Relaxed structures: Fr2Tl3I5

One point defect at a time was put into Fr2Tl3I5: Tl vacancy (6-fold site); Tl vacancy (5-fold site); Fr interstitial. The perfect cell has 30 atoms. Its lattice was held, and the atoms relaxed.

Fr2Tl3I5 (C2/m), relaxed in r2SCAN:
{"group": "C2/m", "cell": {"a": 18.723, "b": 5.129, "c": 13.313, "beta": 126.19}, "sites": [["Fr", "4i", 0.1675, 0, 0.7658], ["I", "2d", 0, 0.5, 0.5], ["I", "4i", 0.0892, 0.5, 0.9165], ["I", "4i", 0.2007, 0, 0.3038], ["Tl", "2a", 0, 0, 0], ["Tl", "4i", 0.1151, 0.5, 0.3719]]}

Fr2Tl3I5 (C2/m), relaxed in r2SCAN+rVV10:
{"group": "C2/m", "cell": {"a": 18.657, "b": 4.966, "c": 13.19, "beta": 126.6}, "sites": [["Fr", "4i", 0.1677, 0, 0.767], ["I", "2d", 0, 0.5, 0.5], ["I", "4i", 0.0905, 0.5, 0.9181], ["I", "4i", 0.2021, 0, 0.3033], ["Tl", "2a", 0, 0, 0], ["Tl", "4i", 0.1146, 0.5, 0.3725]]}

A neutral Tl vacancy (6-fold site) in Fr2Tl3I5 (C2/m), 30-atom cell, relaxed in r2SCAN:
{"group": "C2/m", "cell": {"a": 18.723, "b": 15.388, "c": 13.313, "beta": 126.19}, "sites": [["Fr", "4i", 0.1649, 0, 0.7687], ["Fr", "8j", 0.1778, 0.3407, 0.7689], ["I", "2d", 0, 0.5, 0.5], ["I", "4h", 0, 0.1701, 0.5], ["I", "4i", 0.0929, 0.5, 0.9201], ["I", "4i", 0.1883, 0, 0.323], ["I", "8j", 0.0886, 0.1813, 0.9039], ["I", "8j", 0.2014, 0.3328, 0.3045], ["Tl", "4g", 0, 0.3328, 0], ["Tl", "4i", 0.1128, 0.5, 0.3671], ["Tl", "8j", 0.1086, 0.1741, 0.3687]]}

A neutral Tl vacancy (6-fold site) in Fr2Tl3I5 (C2/m), 30-atom cell, relaxed in PBEsol:
{"group": "C2/m", "cell": {"a": 18.261, "b": 15.151, "c": 12.954, "beta": 126.08}, "sites": [["Fr", "4i", 0.1648, 0, 0.7694], ["Fr", "8j", 0.1771, 0.3406, 0.7688], ["I", "2d", 0, 0.5, 0.5], ["I", "4h", 0, 0.1696, 0.5], ["I", "4i", 0.0925, 0.5, 0.9211], ["I", "4i", 0.1888, 0, 0.3216], ["I", "8j", 0.0886, 0.1821, 0.9044], ["I", "8j", 0.2019, 0.3329, 0.3041], ["Tl", "4g", 0, 0.3329, 0], ["Tl", "4i", 0.1137, 0.5, 0.3676], ["Tl", "8j", 0.1105, 0.1737, 0.3707]]}

A neutral Tl vacancy (6-fold site) in Fr2Tl3I5 (C2/m), 30-atom cell, relaxed in r2SCAN+rVV10:
{"group": "C2/m", "cell": {"a": 18.657, "b": 14.899, "c": 13.19, "beta": 126.6}, "sites": [["Fr", "4i", 0.1644, 0, 0.7688], ["Fr", "8j", 0.1771, 0.3403, 0.7702], ["I", "2d", 0, 0.5, 0.5], ["I", "4h", 0, 0.171, 0.5], ["I", "4i", 0.0928, 0.5, 0.9206], ["I", "4i", 0.1877, 0, 0.317], ["I", "8j", 0.0881, 0.1775, 0.907], ["I", "8j", 0.203, 0.3344, 0.3031], ["Tl", "4g", 0, 0.3323, 0], ["Tl", "4i", 0.1136, 0.5, 0.3702], ["Tl", "8j", 0.1093, 0.1755, 0.3701]]}

A neutral Tl vacancy (5-fold site) in Fr2Tl3I5 (C2/m), 30-atom cell, relaxed in r2SCAN:
29
Lattice="-9.3613 -7.6942 0.0013 -9.3613 7.6942 0.0013 7.8595 0 -10.7454" pbc="T T T"
Tl 7.821 0 -10.723
I -3.823 0 -9.895
I -3.82 -5.1 -9.757
I -3.82 5.1 -9.757
Fr -6.536 -2.48 -8.2
Fr 2.877 0 -8.203
Fr -6.536 2.48 -8.2
I -0.146 -2.652 -7.487
I -0.146 2.652 -7.487
I -9.765 0 -7.429
Tl -2.289 0 -6.798
Tl -2.285 -5.09 -6.65
Tl -2.285 5.09 -6.65
I -5.422 -5.113 -5.369
I -5.326 0 -5.414
I -5.422 5.113 -5.369
Tl -8.56 -5.017 -4.028
Tl -8.56 5.017 -4.028
I -1.132 0 -3.39
I -10.744 -2.655 -3.286
I -10.744 2.655 -3.286
Fr -4.401 -2.474 -2.495
Fr -13.667 0 -2.535
Fr -4.401 2.474 -2.495
I -7.044 -5.149 -0.948
I -7.044 5.149 -0.948
I -7.032 0 -0.739
Tl -9.326 -2.504 -0.104
Tl -9.326 2.504 -0.104

A neutral Tl vacancy (5-fold site) in Fr2Tl3I5 (C2/m), 30-atom cell, relaxed in PBEsol:
29
Lattice="-9.1305 -7.5753 -0.0156 -9.1305 7.5753 -0.0156 7.6463 0 -10.4571" pbc="T T T"
Tl 7.611 0 -10.436
I -3.728 0 -9.658
I -3.726 -5.021 -9.515
I -3.726 5.021 -9.515
Fr -6.376 -2.444 -8.006
Fr 2.803 0 -7.993
Fr -6.376 2.444 -8.006
I -0.147 -2.608 -7.31
I -9.501 0 -7.262
I -0.147 2.608 -7.31
Tl -2.221 0 -6.63
Tl -2.224 -5.023 -6.47
Tl -2.224 5.023 -6.47
I -5.208 0 -5.285
I -5.305 -5.03 -5.24
I -5.305 5.03 -5.24
Tl -8.38 -4.95 -3.959
Tl -8.38 4.95 -3.959
I -1.135 0 -3.302
I -10.496 -2.597 -3.203
I -10.496 2.597 -3.203
Fr -13.353 0 -2.492
Fr -4.304 -2.438 -2.439
Fr -4.304 2.438 -2.439
I -6.89 -5.067 -0.939
I -6.89 5.067 -0.939
I -6.882 0 -0.732
Tl -9.099 -2.481 -0.111
Tl -9.099 2.481 -0.111

A neutral Tl vacancy (5-fold site) in Fr2Tl3I5 (C2/m), 30-atom cell, relaxed in r2SCAN+rVV10:
29
Lattice="-9.3286 -7.4494 0.0147 -9.3286 7.4494 0.0147 7.8474 0 -10.6019" pbc="T T T"
Tl 7.817 0 -10.565
I -3.806 0 -9.739
I -3.794 -4.918 -9.623
I -3.794 4.918 -9.623
Fr -6.517 -2.405 -8.083
Fr 2.881 0 -8.135
Fr -6.517 2.405 -8.083
I -0.123 -2.507 -7.401
I -0.123 2.507 -7.401
I -9.685 0 -7.28
Tl -2.354 0 -6.64
Tl -2.269 -4.906 -6.534
Tl -2.269 4.906 -6.534
I -5.388 -4.963 -5.293
I -5.407 0 -5.273
I -5.388 4.963 -5.293
Tl -8.507 -4.842 -3.986
Tl -8.507 4.842 -3.986
I -1.168 0 -3.305
I -10.665 -2.479 -3.234
I -10.665 2.479 -3.234
Fr -13.635 0 -2.458
Fr -4.344 -2.423 -2.441
Fr -4.344 2.423 -2.441
I -7.008 -4.984 -0.913
I -7.008 4.984 -0.913
I -7.003 0 -0.784
Tl -9.29 -2.421 -0.09
Tl -9.29 2.421 -0.09
